Relaxed structures from a DFT study of gaseous CrO2(NH2)2; name: diamidodioxochromium

They can include metastable forms and fragments. An ion may have rearranged or come apart. Learned potentials proposed many of the starting structures.

The cation of CrO2(NH2)2 (1 Cr, 4 H, 2 N and 2 O atoms, charge +1, doublet), relaxed in ωB97X-D3(BJ):
9
pbc="F F F"
Cr -0.525 -0.06 0.514
O -0.347 -0.925 1.766
O -1.87 0.668 0.405
N 0.862 1.171 0.401
H 0.774 2.089 -0.036
H 1.768 1.051 0.855
N -0.25 -1.1 -1.001
H 0.291 -1.965 -1.005
H -0.702 -0.93 -1.9

The anion of CrO2(NH2)2 (1 Cr, 4 H, 2 N and 2 O atoms, charge -1, doublet), relaxed in ωB97X-D3(BJ):
9
pbc="F F F"
Cr 0.719 0.001 -0.171
O 1.831 -0.176 0.953
O 1.194 0.171 -1.68
N -0.616 -1.369 -0.113
H -1.021 -1.397 0.818
H -0.248 -2.295 -0.307
N -0.491 1.375 0.383
H -0.08 2.304 0.363
H -1.287 1.386 -0.246

The neutral form of CrO(NH2)2 (1 Cr, 4 H, 2 N and 1 O atoms, triplet), relaxed in ωB97X-D3(BJ):
8
pbc="F F F"
Cr -0.211 -0.623 0.063
O -0.636 -2.113 0.117
N 0.994 -0.012 -1.19
H 0.743 0.116 -2.161
H 1.984 -0.207 -1.124
N -0.838 0.667 1.202
H -0.536 1.628 1.139
H -1.501 0.542 1.954

The cation of CrO(NH2)2 (1 Cr, 4 H, 2 N and 1 O atoms, charge +1, doublet), relaxed in ωB97X-D3(BJ):
8
pbc="F F F"
Cr -0.207 -0.522 0.049
O -0.764 -1.913 0.177
N 0.889 -0.194 -1.297
H 1.166 -0.885 -1.992
H 1.329 0.705 -1.49
N -0.696 0.676 1.253
H -0.386 1.646 1.274
H -1.331 0.486 2.026

The anion of CrO(NH2)2 (1 Cr, 4 H, 2 N and 1 O atoms, charge -1, quartet), relaxed in ωB97X-D3(BJ):
8
pbc="F F F"
Cr -0.161 -0.47 0.038
O -0.701 -2.011 0.154
N 1.081 0.03 -1.384
H 0.893 -0.315 -2.318
H 2.074 -0.099 -1.223
N -0.763 0.875 1.318
H -1.618 1.381 1.119
H -0.806 0.609 2.296
